Relaxed structures: BaSrWMoO8

In BaSrWMoO8, every Ba atom was replaced by Ca, Cd or Pb. Each began in the structure of BaSrWMoO8, and the atoms and the lattice relaxed within its symmetry.

BaSrWMoO8 (I-4), relaxed in BEEF-vdW (VASP):
{"group": "I-4", "cell": {"a": 5.609, "c": 12.67}, "sites": [["Ba", "2c", 0, 0.5, 0.25], ["Mo", "2d", 0, 0.5, 0.75], ["O", "8g", 0.1178, 0.7354, 0.8295], ["O", "8g", 0.1346, 0.2344, 0.4228], ["Sr", "2a", 0, 0, 0], ["W", "2b", 0, 0, 0.5]]}

SrCaWMoO8 (I-4), relaxed in HSE06 (our DFT code):
{"group": "I-4", "cell": {"a": 5.352, "c": 11.71}, "sites": [["Ca", "2c", 0, 0.5, 0.25], ["Mo", "2d", 0, 0.5, 0.75], ["O", "8g", 0.1348, 0.2415, 0.4156], ["O", "8g", 0.1478, 0.7343, 0.8311], ["Sr", "2a", 0, 0, 0], ["W", "2b", 0, 0, 0.5]]}

SrCaWMoO8 (I-4), relaxed in PBEsol (our DFT code):
{"group": "I-4", "cell": {"a": 5.313, "c": 11.553}, "sites": [["Ca", "2c", 0, 0.5, 0.25], ["Mo", "2d", 0, 0.5, 0.75], ["O", "8g", 0.1402, 0.2425, 0.4137], ["O", "8g", 0.1543, 0.7354, 0.8329], ["Sr", "2a", 0, 0, 0], ["W", "2b", 0, 0, 0.5]]}

SrCaWMoO8 (I-4), relaxed in r2SCAN (our DFT code):
{"group": "I-4", "cell": {"a": 5.336, "c": 11.644}, "sites": [["Ca", "2c", 0, 0.5, 0.25], ["Mo", "2d", 0, 0.5, 0.75], ["O", "8g", 0.1383, 0.2416, 0.4145], ["O", "8g", 0.1524, 0.7353, 0.832], ["Sr", "2a", 0, 0, 0], ["W", "2b", 0, 0, 0.5]]}

SrCdWMoO8 (I-4), relaxed in PBEsol (our DFT code):
{"group": "I-4", "cell": {"a": 5.295, "c": 11.372}, "sites": [["Cd", "2c", 0, 0.5, 0.25], ["Mo", "2d", 0, 0.5, 0.75], ["O", "8g", 0.1412, 0.2433, 0.412], ["O", "8g", 0.1591, 0.7334, 0.8343], ["Sr", "2a", 0, 0, 0], ["W", "2b", 0, 0, 0.5]]}

SrCdWMoO8 (I-4), relaxed in r2SCAN (our DFT code):
{"group": "I-4", "cell": {"a": 5.311, "c": 11.483}, "sites": [["Cd", "2c", 0, 0.5, 0.25], ["Mo", "2d", 0, 0.5, 0.75], ["O", "8g", 0.1392, 0.2427, 0.413], ["O", "8g", 0.1573, 0.7341, 0.8329], ["Sr", "2a", 0, 0, 0], ["W", "2b", 0, 0, 0.5]]}

SrPbWMoO8 (I-4), relaxed in PBEsol (our DFT code):
{"group": "I-4", "cell": {"a": 5.419, "c": 11.921}, "sites": [["Mo", "2d", 0, 0.5, 0.75], ["O", "8g", 0.1402, 0.7335, 0.8331], ["O", "8g", 0.1444, 0.2356, 0.4179], ["Pb", "2c", 0, 0.5, 0.25], ["Sr", "2a", 0, 0, 0], ["W", "2b", 0, 0, 0.5]]}

SrPbWMoO8 (I-4), relaxed in r2SCAN (our DFT code):
{"group": "I-4", "cell": {"a": 5.445, "c": 12.011}, "sites": [["Mo", "2d", 0, 0.5, 0.75], ["O", "8g", 0.1379, 0.7332, 0.8323], ["O", "8g", 0.1418, 0.2349, 0.4186], ["Pb", "2c", 0, 0.5, 0.25], ["Sr", "2a", 0, 0, 0], ["W", "2b", 0, 0, 0.5]]}

SrPbWMoO8 (I-4), relaxed in BEEF-vdW (VASP):
{"group": "I-4", "cell": {"a": 5.532, "c": 12.333}, "sites": [["Mo", "2d", 0, 0.5, 0.75], ["O", "8g", 0.1325, 0.7338, 0.8307], ["O", "8g", 0.1369, 0.237, 0.4202], ["Pb", "2c", 0, 0.5, 0.25], ["Sr", "2a", 0, 0, 0], ["W", "2b", 0, 0, 0.5]]}

SrPbWMoO8 (I-4), held on the lattice of BaSrWMoO8, relaxed in HSE06 (our DFT code):
{"group": "I-4", "cell": {"a": 5.539, "c": 12.421}, "sites": [["Mo", "2d", 0, 0.5, 0.75], ["O", "8g", 0.128, 0.7321, 0.829], ["O", "8g", 0.1314, 0.235, 0.4216], ["Pb", "2c", 0, 0.5, 0.25], ["Sr", "2a", 0, 0, 0], ["W", "2b", 0, 0, 0.5]]}

SrPbWMoO8 (I-4), held on the lattice of BaSrWMoO8, relaxed in PBEsol (our DFT code):
{"group": "I-4", "cell": {"a": 5.495, "c": 12.247}, "sites": [["Mo", "2d", 0, 0.5, 0.75], ["O", "8g", 0.1334, 0.734, 0.8309], ["O", "8g", 0.1371, 0.2361, 0.4199], ["Pb", "2c", 0, 0.5, 0.25], ["Sr", "2a", 0, 0, 0], ["W", "2b", 0, 0, 0.5]]}

SrPbWMoO8 (I-4), held on the lattice of BaSrWMoO8, relaxed in r2SCAN (our DFT code):
{"group": "I-4", "cell": {"a": 5.529, "c": 12.352}, "sites": [["Mo", "2d", 0, 0.5, 0.75], ["O", "8g", 0.1311, 0.7333, 0.8301], ["O", "8g", 0.1345, 0.2351, 0.4207], ["Pb", "2c", 0, 0.5, 0.25], ["Sr", "2a", 0, 0, 0], ["W", "2b", 0, 0, 0.5]]}
